Relaxed structures from a DFT study of these cases:
- an O vacancy with added N near the interface of amorphous Al2O3 on amorphous In3GaZn2O8
- an O vacancy near the interface of amorphous Al2O3 on amorphous In3GaZn2O8

They can include metastable forms and reference structures, such as a clean host or a free molecule. Learned potentials proposed many of the starting structures, and made any amorphous part.

A periodic cell (Al52Ga10In30NO157Zn20, charge +4, net moment 1 μB), relaxed in r2SCAN:
270
Lattice="11 0 0 0 11 0 0 0 26.1985" pbc="T T T"
In 8.197 3.542 0.196
O 0.354 10.113 0.214
O 7.546 9.434 0.257
In 2.568 3.802 0.576
O 5.582 7.128 0.587
Zn 6.822 0.141 0.799
Zn 3.52 0.381 0.759
Ga 5.734 5.259 1.027
O 5.967 3.179 1.104
O 9.299 5.039 1.123
In 3.531 7.494 1.097
In 9.418 9.17 1.092
O 1.379 7.777 1.196
O 3.866 5.237 1.413
Zn 0.133 2.545 1.534
In 0.157 6.081 1.461
O 9.234 2.586 1.741
O 3.277 9.716 1.726
O 3.288 2.111 1.87
Zn 1.343 9.729 1.951
O 1.071 4.067 2.304
O 9.437 7.508 2.413
O 5.822 0.134 2.456
O 0.833 0.909 2.512
O 8.865 10.69 2.505
Zn 8.443 5.771 2.738
In 5.314 2.156 2.764
O 6.523 5.621 2.752
O 4.026 7.302 3.17
Ga 2.31 1.651 3.412
Zn 4.126 5.206 3.39
Ga 10.357 0.194 3.463
In 4.301 9.54 3.544
Zn 8.889 2.832 3.61
O 0.575 6.591 3.642
O 0.204 9.52 3.617
O 7.178 2.054 3.864
O 9.454 4.597 4.04
Ga 10.178 7.791 4.139
In 7.281 10.769 4.094
O 3.497 0.457 4.196
O 4.673 3.525 4.234
Zn 2.344 7.185 4.221
O 6.16 9.003 4.225
In 0.666 4.524 4.347
In 6.371 6.964 4.526
O 10.02 1.543 4.625
O 2.689 5.367 4.816
O 1.767 2.644 4.869
O 8.515 7.209 5.021
O 2.932 8.775 5.161
Zn 1.178 9.552 5.354
In 6.35 2.958 5.565
O 6.833 5.068 5.646
O 8.72 10.223 5.662
O 6.281 0.618 5.847
Zn 4.242 0.662 5.922
O 10.827 8.188 5.922
In 8.953 5.13 6.045
In 3.209 3.913 6.11
O 0.093 4.934 6.332
O 5.249 7.08 6.346
In 9.137 1.089 6.494
Zn 1.145 1.652 6.475
O 4.619 2.444 6.715
O 8.144 3.047 6.735
O 1.18 10.723 6.844
In 8.834 8.472 6.884
Zn 0.411 6.659 7.067
In 3.827 8.31 7.076
Zn 5.888 5.532 7.277
O 4.2 10.369 7.38
O 10.609 1.935 7.573
O 2.098 2.962 7.639
O 9.327 6.526 7.652
In 6.365 10.77 7.742
O 1.806 7.872 7.907
O 4.2 4.796 8.034
O 7.156 8.892 8.144
Ga 0.847 9.556 8.195
O 8.137 0.753 8.376
In 3.906 2.609 8.68
In 7.952 2.9 8.832
O 10.1 9.234 8.773
O 6.844 4.842 8.941
In 0.399 3.045 9.06
Zn 8.685 5.696 9.249
O 5.374 0.937 9.284
O 4.437 8.467 9.317
In 3.752 10.532 9.508
O 9.553 3.998 9.685
O 1.746 9.795 9.834
O 2.752 1.354 9.913
In 4.889 5.299 9.941
Zn 2.326 7.736 9.89
In 6.503 8.303 10.066
In 8.906 0.043 10.245
O 10.517 1.413 10.448
O 1.757 3.888 10.359
O 8.47 7.254 10.418
Ga 10.114 8.171 10.351
O 4.565 3.318 10.63
O 0.517 7.043 10.589
Zn 1.157 0.484 10.771
O 7.785 1.961 10.772
O 3.175 6.324 10.908
Zn 5.876 1.858 10.982
O 7.198 10.034 11.041
O 5.946 6.543 11.393
Ga 2.859 2.844 11.455
O 10.073 9.625 11.546
In 1.255 5.423 11.726
In 9.33 2.905 11.788
N 3.745 9.729 11.919
Zn 7.923 6.308 12.071
O 4.848 9.196 12.116
O 2.013 1.434 12.323
O 10.924 3.944 12.429
O 8.013 4.501 12.559
O 5.406 1.238 12.73
In 4.278 6.205 12.693
Zn 6.408 10.592 12.681
O 3.11 4.336 12.77
O 8.466 7.795 13.269
Ga 9.92 9.047 13.288
O 9.997 1.412 13.374
Ga 0.826 1.418 13.687
O 0.597 8.339 13.731
In 2.457 9.361 13.688
O 0.922 5.667 13.948
O 3.563 7.551 13.987
Ga 5.861 2.177 14.201
O 5.631 4.029 14.154
Al 0.002 4.198 14.152
Al 7.605 4.238 14.249
O 7.66 2.455 14.52
Zn 3.659 4.115 14.571
O 6.41 10.242 14.578
O 1.352 10.899 14.565
O 1.013 2.893 14.776
In 7.213 8.338 14.77
Al 0.704 7.05 14.944
O 9.403 9.891 14.864
O 9.456 4.495 14.95
In 9.102 1.076 15.254
O 7.312 5.729 15.324
O 3.059 9.313 15.709
O 10.136 7.219 15.796
O 5.221 1.508 15.857
O 4.024 5.723 15.91
Al 3.638 7.58 15.897
Al 8.999 5.87 15.993
O 5.626 7.61 15.958
O 1.896 6.851 16.189
Al 6.115 10.971 16.189
O 3.037 3.473 16.32
Al 1.835 10.471 16.293
Al 5.758 5.771 16.388
Al 9.771 8.932 16.357
Al 1.194 2.603 16.581
O 10.372 2.043 16.695
Al 2.345 5.176 16.735
O 8.087 8.444 16.722
O 7.76 0.361 16.754
O 2.048 1.099 16.874
O 0.298 9.663 16.944
Al 4.56 2.764 16.995
O 0.649 4.306 17.042
O 5.754 4.091 17.175
O 5.485 9.791 17.343
Al 9.729 3.488 17.496
O 8.863 5.064 17.529
Al 6.512 8.213 17.546
O 8.009 2.798 17.881
O 3.854 7.718 17.859
O 6.6 6.332 17.97
Al 7.241 4.383 18.146
O 2.587 10.201 18.193
Al 7.859 1.13 18.361
Al 4.097 9.377 18.362
O 4.188 1.941 18.464
O 2.544 5.281 18.47
Al 2.502 1.064 18.734
Al 0.831 9.569 18.693
O 1.395 2.545 18.761
Al 2.721 6.939 18.979
Al 1.108 4.348 19.123
O 6.43 0.513 19.2
O 1.319 7.948 19.171
O 9.308 0.81 19.343
O 10.165 3.445 19.253
O 6.788 8.492 19.275
O 10.145 9.05 19.28
O 0.798 0.186 19.54
O 0.009 5.703 19.487
Al 10.858 1.8 19.55
Al 7.194 6.761 19.713
O 7.486 4.695 19.89
Al 10.651 7.399 19.936
Al 5.028 1.464 19.987
Al 9.412 5.009 20.042
O 8.902 6.777 20.057
O 4.511 9.327 20.146
Al 6.349 9.938 20.342
Al 9.444 10.297 20.278
O 3.318 0.814 20.419
O 3.438 6.753 20.562
O 5.877 2.788 20.939
O 1.839 4.274 20.887
O 5.913 6.349 20.877
O 7.947 10.169 21.104
O 0.419 1.879 21.271
Al 6.082 4.598 21.305
Al 4.818 7.721 21.321
O 5.529 0.312 21.437
Al 0.929 0.167 21.462
O 2.015 9.78 21.54
Al 3.739 10.392 21.525
Al 2.941 5.461 21.639
O 0.134 7.389 21.648
O 9.762 4.646 21.746
O 10.388 10.383 21.738
O 6.162 8.731 21.974
Al 1.37 3.062 22.085
O 4.35 4.523 22.187
Al 6.425 1.656 22.262
Al 1.68 8.129 22.403
Al 0.154 5.74 22.573
O 3.618 8.319 22.57
O 8.114 2.11 22.705
Al 7.563 9.462 22.674
O 7.138 4.744 22.803
O 1.934 6.305 22.801
Al 8.691 3.841 22.895
O 2.76 2.356 22.965
O 0.7 4.048 23.317
O 3.911 10.864 23.337
O 0.962 0.39 23.444
Al 10.469 9.976 23.439
Al 4.119 3.351 23.49
O 9.008 8.844 23.485
O 7.014 10.941 23.644
O 5.557 2.312 23.687
Al 2.594 0.846 23.888
O 0.736 8.773 23.887
O 10.167 5.939 24.024
O 5.019 6.435 23.981
Al 8.32 1.152 24.234
Al 6.552 5.738 24.174
Al 4.115 7.871 24.194
Al 5.345 10.724 24.359
Al 9.325 7.366 24.477
O 9.778 0.251 24.587
O 9.256 3.541 24.554
O 7.597 7.055 24.812
O 5.367 9.033 24.822
Al 10.957 4.112 24.894
O 3.993 3.378 25.267
Al 0.445 0.696 25.356
O 2.81 8.027 25.352
O 2.265 0.762 25.574
Al 5.614 2.515 25.587
O 6.552 4.626 25.551
Al 1.021 8.419 25.648
O 7.429 1.711 25.668
O 5.132 0.707 25.836
O 0.292 2.444 25.796
Al 6.565 8.154 25.791
O 10.255 7.793 25.912
O 1.024 5.025 26

A periodic cell (Al52Ga10In30NO157Zn20, charge +2, net moment 1 μB), relaxed in r2SCAN:
270
Lattice="11 0 0 0 11 0 0 0 26.1985" pbc="T T T"
O 0.322 10.068 0.216
O 7.535 9.47 0.251
In 8.24 3.508 0.391
In 2.545 3.781 0.609
O 5.554 7.148 0.612
Zn 6.902 0.227 0.792
Zn 3.577 0.352 0.764
O 9.206 5.185 1.008
Ga 5.729 5.264 1.038
In 3.485 7.465 1.1
In 9.392 9.121 1.078
O 5.966 3.201 1.156
O 1.333 7.738 1.17
O 3.852 5.227 1.417
In 0.068 6.057 1.401
Zn 0.045 2.497 1.585
O 9.192 2.239 1.713
O 3.266 9.688 1.729
O 3.286 2.078 1.878
Zn 1.333 9.703 1.953
O 1.04 4.027 2.266
O 5.833 0.119 2.428
O 9.426 7.509 2.42
O 0.843 0.839 2.511
O 8.841 10.53 2.582
Zn 8.428 5.752 2.696
In 5.306 2.126 2.783
O 6.493 5.628 2.777
O 3.974 7.285 3.167
Ga 10.333 0.158 3.44
Ga 2.303 1.596 3.409
Zn 4.138 5.204 3.402
Zn 8.89 2.76 3.525
O 0.562 6.56 3.624
O 0.22 9.486 3.623
In 4.283 9.496 3.551
O 7.165 2.019 3.89
O 9.436 4.541 3.999
Ga 10.18 7.775 4.127
In 7.266 10.727 4.101
O 3.51 0.427 4.207
O 4.669 3.513 4.247
Zn 2.316 7.159 4.243
O 6.138 8.966 4.233
In 0.653 4.496 4.308
O 10.023 1.49 4.63
In 6.391 6.936 4.563
O 1.76 2.617 4.846
O 2.679 5.336 4.816
O 8.523 7.174 5.027
O 2.936 8.745 5.188
Zn 1.183 9.533 5.345
In 6.343 2.925 5.577
O 6.827 5.037 5.677
O 8.696 10.182 5.692
O 6.26 0.568 5.858
O 10.835 8.156 5.915
Zn 4.222 0.608 5.957
In 8.952 5.083 6.013
In 3.208 3.877 6.104
O 0.087 4.896 6.297
O 5.24 7.038 6.361
In 9.13 1.052 6.493
Zn 1.114 1.641 6.451
O 4.613 2.408 6.721
O 8.136 3.007 6.738
O 1.155 10.708 6.829
In 8.855 8.436 6.895
Zn 0.412 6.616 7.039
In 3.851 8.299 7.11
Zn 5.869 5.494 7.312
O 4.181 10.352 7.448
O 10.591 1.931 7.568
O 2.092 2.927 7.619
O 9.331 6.475 7.635
In 6.349 10.747 7.763
O 1.81 7.82 7.889
O 4.205 4.746 8.084
O 7.164 8.867 8.132
Ga 0.873 9.521 8.173
O 8.136 0.723 8.387
In 3.887 2.553 8.688
In 7.959 2.873 8.833
O 10.134 9.171 8.761
O 6.854 4.808 8.97
In 0.405 3.011 9.066
Zn 8.699 5.673 9.249
O 5.377 0.901 9.31
O 4.457 8.391 9.311
O 9.556 3.971 9.687
In 3.787 10.474 9.677
O 1.741 9.734 9.818
O 2.723 1.317 9.915
Zn 2.328 7.667 9.851
In 4.912 5.198 10.019
In 6.545 8.303 10.051
In 8.908 0.035 10.267
O 1.763 3.848 10.345
O 10.517 1.395 10.441
O 8.549 7.237 10.42
Ga 10.197 8.141 10.358
O 4.561 3.238 10.639
O 0.584 6.995 10.643
Zn 1.123 0.396 10.75
O 7.79 1.956 10.781
O 3.25 6.315 10.932
Zn 5.887 1.821 10.998
O 7.228 10.023 11.047
O 6.062 6.55 11.323
Ga 2.825 2.75 11.468
O 10.122 9.616 11.536
In 9.332 2.909 11.788
In 1.381 5.361 11.794
N 3.769 9.759 11.877
Zn 8.029 6.303 12.076
O 4.909 9.05 12.11
O 1.973 1.295 12.312
O 10.902 3.971 12.439
In 4.433 6.929 12.512
O 8.024 4.505 12.581
O 5.39 1.21 12.744
O 2.969 4.154 12.743
Zn 6.305 10.514 12.658
O 9.968 1.376 13.341
O 8.498 7.807 13.27
Ga 9.956 9.058 13.287
In 2.478 9.509 13.629
Ga 0.791 1.41 13.67
O 0.626 8.387 13.742
O 0.93 5.667 13.999
O 3.361 7.53 14.032
Ga 5.863 2.155 14.206
O 5.672 3.995 14.204
Al 10.995 4.21 14.159
Al 7.584 4.229 14.264
Zn 3.736 4.333 14.431
O 7.672 2.439 14.516
O 6.411 10.261 14.587
O 1.287 10.923 14.615
O 0.96 2.872 14.761
In 7.274 8.392 14.784
Al 0.754 7.091 14.937
O 9.39 9.88 14.87
O 9.457 4.481 14.991
In 9.113 1.077 15.248
O 7.328 5.749 15.325
O 3.074 9.369 15.695
O 10.161 7.234 15.789
O 5.221 1.512 15.868
O 4.033 5.765 15.902
Al 3.617 7.623 15.905
O 5.637 7.646 15.926
Al 9.015 5.889 15.993
O 1.895 6.881 16.235
Al 6.118 10.989 16.198
O 3.033 3.513 16.257
Al 1.837 10.499 16.298
Al 5.767 5.803 16.369
Al 9.795 8.936 16.366
Al 1.214 2.619 16.539
O 10.383 2.035 16.7
Al 2.356 5.184 16.709
O 8.11 8.45 16.747
O 7.77 0.368 16.754
O 2.074 1.129 16.881
Al 4.542 2.808 16.953
O 0.647 4.307 17.028
O 0.309 9.682 16.959
O 5.754 4.124 17.162
O 5.492 9.807 17.351
Al 9.75 3.513 17.455
O 8.871 5.095 17.541
Al 6.514 8.232 17.544
O 8.018 2.825 17.854
O 3.859 7.745 17.86
O 6.591 6.367 17.959
Al 7.24 4.402 18.132
O 2.594 10.234 18.203
Al 7.872 1.16 18.347
Al 4.099 9.402 18.365
O 4.205 2.004 18.453
O 2.55 5.291 18.455
Al 2.527 1.113 18.729
Al 0.842 9.599 18.704
O 1.41 2.567 18.78
Al 2.718 6.95 18.967
Al 1.111 4.365 19.111
O 6.437 0.553 19.179
O 10.177 3.465 19.217
O 1.328 7.977 19.175
O 9.313 0.837 19.338
O 6.779 8.514 19.279
O 10.149 9.076 19.278
O 0.018 5.735 19.446
Al 10.867 1.824 19.545
O 0.797 0.205 19.553
Al 7.189 6.778 19.712
O 7.476 4.733 19.873
Al 10.65 7.421 19.921
Al 5.056 1.527 19.982
Al 9.415 5.028 19.981
O 8.904 6.798 20.027
O 4.507 9.36 20.148
Al 6.349 9.977 20.332
Al 9.449 10.325 20.274
O 3.334 0.873 20.405
O 3.426 6.774 20.561
O 1.827 4.302 20.897
O 5.911 6.383 20.889
O 5.891 2.828 20.961
O 7.947 10.201 21.089
O 0.418 1.899 21.272
Al 6.094 4.629 21.336
Al 4.81 7.758 21.325
O 5.54 0.361 21.408
Al 0.927 0.187 21.479
O 2.041 9.816 21.541
Al 3.76 10.468 21.503
O 0.123 7.42 21.634
O 9.802 4.641 21.661
Al 2.922 5.493 21.654
O 10.386 10.398 21.741
O 6.144 8.79 21.984
Al 1.35 3.089 22.091
O 4.338 4.564 22.207
Al 6.473 1.675 22.303
Al 1.67 8.153 22.401
Al 0.091 5.756 22.553
O 3.597 8.292 22.585
O 8.14 2.255 22.68
Al 7.535 9.563 22.685
O 7.154 4.831 22.829
O 1.872 6.306 22.81
O 2.737 2.396 22.998
Al 8.765 4.027 22.959
O 0.63 4.049 23.328
O 3.942 10.904 23.311
O 0.978 0.409 23.433
Al 10.427 9.999 23.445
Al 4.111 3.385 23.51
O 8.959 8.892 23.497
O 7.01 0.076 23.591
O 5.558 2.375 23.688
O 9.851 5.883 23.833
Al 2.61 0.852 23.888
O 0.714 8.798 23.872
O 4.981 6.441 24.05
Al 6.521 5.752 24.229
Al 4.11 7.903 24.213
Al 8.483 1.457 24.262
Al 9.23 7.369 24.447
Al 5.376 10.795 24.359
O 9.799 0.313 24.584
O 9.296 3.349 24.59
O 7.527 7.099 24.846
O 5.353 9.09 24.823
Al 0.013 3.893 24.947
O 3.979 3.395 25.289
Al 0.485 0.624 25.378
O 2.787 8.038 25.351
O 2.301 0.627 25.565
Al 5.654 2.593 25.593
O 6.552 4.588 25.566
Al 0.994 8.405 25.632
O 7.423 1.776 25.665
O 5.15 0.764 25.835
O 0.424 2.363 25.839
O 10.239 7.758 25.837
Al 6.521 8.201 25.823
O 0.978 4.981 25.959

A periodic cell (Al52Ga10In30NO157Zn20, charge +3), relaxed in r2SCAN:
270
Lattice="11 0 0 0 11 0 0 0 26.1985" pbc="T T T"
O 0.337 10.113 0.216
O 7.539 9.468 0.256
In 8.253 3.512 0.356
In 2.532 3.799 0.573
O 5.561 7.135 0.569
Zn 6.883 0.217 0.8
Zn 3.558 0.386 0.763
O 9.235 5.189 0.976
Ga 5.729 5.259 1.023
O 5.974 3.213 1.149
In 3.506 7.483 1.092
In 9.401 9.159 1.087
O 1.361 7.776 1.183
O 3.852 5.238 1.404
In 0.084 6.098 1.397
Zn 0.037 2.561 1.556
O 9.19 2.259 1.709
O 3.271 9.716 1.722
O 3.287 2.112 1.876
Zn 1.337 9.737 1.956
O 1.042 4.065 2.27
O 5.824 0.139 2.443
O 9.42 7.534 2.423
O 0.837 0.886 2.492
O 8.833 10.559 2.587
Zn 8.436 5.77 2.651
In 5.304 2.153 2.775
O 6.505 5.648 2.756
O 3.998 7.308 3.164
Ga 10.334 0.209 3.414
Ga 2.292 1.635 3.397
Zn 4.115 5.218 3.379
Zn 8.884 2.8 3.509
In 4.285 9.535 3.541
O 0.555 6.601 3.631
O 0.212 9.532 3.63
O 7.164 2.052 3.885
O 9.43 4.578 3.99
Ga 10.172 7.814 4.128
In 7.263 10.759 4.099
O 3.478 0.448 4.208
O 4.66 3.538 4.242
Zn 2.316 7.191 4.209
O 6.132 9.002 4.245
In 0.64 4.532 4.302
In 6.379 6.964 4.523
O 10.016 1.523 4.624
O 1.747 2.641 4.85
O 2.669 5.37 4.805
O 8.512 7.215 5.035
O 2.923 8.767 5.175
Zn 1.174 9.573 5.353
In 6.342 2.96 5.565
O 6.822 5.067 5.653
O 8.651 10.224 5.729
O 6.248 0.616 5.847
Zn 4.221 0.644 5.938
O 10.82 8.205 5.93
In 8.944 5.133 5.997
In 3.193 3.892 6.066
O 0.074 4.931 6.299
O 5.267 7.091 6.362
In 9.121 1.106 6.477
Zn 1.125 1.649 6.453
O 4.604 2.444 6.711
O 8.133 3.052 6.747
In 8.826 8.463 6.888
O 1.219 10.721 6.866
Zn 0.401 6.655 7.035
In 3.827 8.308 7.076
Zn 5.877 5.528 7.28
O 4.206 10.358 7.416
O 10.607 1.902 7.583
O 2.085 2.969 7.623
O 9.327 6.518 7.646
In 6.372 10.766 7.73
O 1.801 7.857 7.913
O 4.194 4.798 8.05
O 7.17 8.903 8.184
Ga 0.864 9.55 8.206
O 8.132 0.764 8.379
In 3.897 2.621 8.67
In 7.938 2.9 8.838
O 10.112 9.25 8.799
In 0.399 3.041 9.044
O 6.839 4.846 8.96
Zn 8.686 5.692 9.237
O 5.381 0.957 9.277
O 4.436 8.418 9.33
In 3.781 10.531 9.559
O 9.553 3.99 9.689
O 2.746 1.368 9.912
In 4.885 5.312 9.949
Zn 2.331 7.697 9.872
O 1.766 9.775 9.857
In 6.502 8.303 10.083
In 8.935 0.032 10.211
O 1.743 3.885 10.362
O 8.473 7.247 10.423
Ga 10.12 8.165 10.359
O 10.53 1.41 10.456
O 4.561 3.323 10.637
O 0.518 7.029 10.593
Zn 1.163 0.467 10.769
O 7.789 1.952 10.785
O 3.173 6.316 10.947
Zn 5.874 1.866 10.973
O 7.232 10.036 11.053
Ga 2.848 2.822 11.435
O 5.939 6.549 11.427
O 10.085 9.619 11.555
In 1.257 5.416 11.737
In 9.341 2.902 11.777
N 3.844 9.746 11.861
Zn 7.924 6.301 12.069
O 4.856 9.123 12.102
O 2.03 1.403 12.332
O 10.926 3.938 12.443
O 8.017 4.495 12.56
O 5.427 1.202 12.725
In 4.285 6.141 12.736
Zn 6.555 10.634 12.696
O 3.094 4.295 12.78
O 8.476 7.79 13.27
Ga 9.939 9.04 13.295
O 10 1.418 13.381
In 2.48 9.381 13.64
Ga 0.831 1.404 13.693
O 0.612 8.335 13.732
O 0.929 5.656 13.962
O 3.555 7.526 13.983
O 5.615 4.026 14.138
Ga 5.848 2.175 14.192
Al 0.011 4.185 14.165
Al 7.611 4.227 14.247
O 7.649 2.445 14.517
Zn 3.626 4.074 14.581
O 6.423 10.234 14.565
O 1.329 10.884 14.572
O 1.032 2.881 14.78
In 7.211 8.316 14.764
Al 0.719 7.052 14.943
O 9.405 9.886 14.865
O 9.457 4.48 14.955
In 9.111 1.075 15.258
O 7.312 5.716 15.321
O 3.06 9.309 15.685
O 10.141 7.212 15.789
O 5.219 1.5 15.85
O 4.021 5.71 15.909
Al 3.634 7.576 15.883
Al 9.004 5.864 15.99
O 5.626 7.599 15.951
O 1.899 6.85 16.198
Al 6.12 10.966 16.185
O 3.04 3.463 16.339
Al 1.835 10.457 16.283
Al 5.753 5.761 16.388
Al 9.775 8.924 16.355
Al 1.206 2.594 16.593
O 7.763 0.36 16.749
O 10.38 2.04 16.694
Al 2.343 5.176 16.742
O 8.088 8.432 16.715
O 2.054 1.084 16.875
O 0.301 9.65 16.949
Al 4.565 2.752 17.004
O 0.651 4.305 17.026
O 5.759 4.079 17.17
O 5.489 9.781 17.33
Al 9.74 3.49 17.49
O 8.867 5.062 17.527
Al 6.513 8.203 17.544
O 8.019 2.795 17.873
O 3.861 7.712 17.858
O 6.598 6.324 17.965
Al 7.245 4.376 18.147
O 2.595 10.189 18.191
Al 7.864 1.127 18.362
Al 4.107 9.37 18.366
O 4.195 1.931 18.471
O 2.547 5.28 18.477
Al 2.506 1.052 18.742
O 1.404 2.547 18.749
Al 0.84 9.567 18.7
Al 2.732 6.938 18.99
Al 1.116 4.347 19.14
O 6.433 0.511 19.189
O 10.176 3.444 19.244
O 1.326 7.944 19.176
O 9.318 0.807 19.335
O 6.79 8.486 19.27
O 10.154 9.054 19.289
O 0.809 0.189 19.536
Al 10.866 1.798 19.549
O 0.015 5.705 19.475
Al 7.194 6.755 19.716
O 7.491 4.695 19.886
Al 10.654 7.399 19.938
Al 5.037 1.463 20.005
Al 9.416 5.01 20.026
O 8.905 6.777 20.036
O 4.516 9.32 20.145
Al 6.352 9.933 20.346
Al 9.45 10.301 20.285
O 3.317 0.811 20.425
O 3.442 6.754 20.578
O 1.842 4.276 20.897
O 5.916 6.345 20.879
O 5.879 2.783 20.955
O 7.95 10.179 21.099
O 0.429 1.886 21.263
Al 6.084 4.591 21.329
Al 4.831 7.718 21.346
O 5.531 0.308 21.424
Al 0.939 0.173 21.479
O 2.015 9.777 21.53
Al 3.746 10.385 21.535
O 9.777 4.653 21.72
Al 2.936 5.468 21.66
O 0.12 7.392 21.652
O 10.39 10.396 21.745
O 6.176 8.745 21.976
Al 1.364 3.067 22.099
O 4.348 4.533 22.201
Al 6.454 1.627 22.294
Al 1.669 8.141 22.409
O 8.133 2.175 22.648
Al 0.127 5.744 22.584
O 3.62 8.34 22.57
Al 7.555 9.527 22.697
O 7.149 4.784 22.816
O 1.912 6.312 22.809
Al 8.71 3.9 22.906
O 2.754 2.373 22.983
O 0.671 4.052 23.32
O 3.933 10.886 23.337
O 0.982 0.402 23.427
Al 4.122 3.357 23.504
O 8.989 8.875 23.509
Al 10.452 10.004 23.456
O 7.021 0.046 23.606
O 5.563 2.338 23.685
Al 2.607 0.85 23.895
O 0.728 8.793 23.881
O 10.04 5.889 23.984
O 5.021 6.472 23.962
Al 6.539 5.744 24.205
Al 4.131 7.917 24.2
Al 8.442 1.39 24.256
Al 5.377 10.793 24.372
O 9.263 3.37 24.547
Al 9.287 7.362 24.482
O 9.801 0.315 24.586
O 7.568 7.076 24.831
O 5.383 9.085 24.814
Al 10.953 4.05 24.913
O 3.991 3.4 25.277
O 2.811 8.055 25.345
Al 0.466 0.696 25.387
O 6.547 4.582 25.544
O 2.281 0.712 25.576
Al 5.658 2.594 25.593
Al 1.017 8.438 25.644
O 7.419 1.767 25.665
O 5.147 0.763 25.846
O 0.381 2.453 25.81
Al 6.554 8.188 25.805
O 10.259 7.8 25.882
O 1.006 5.04 25.96
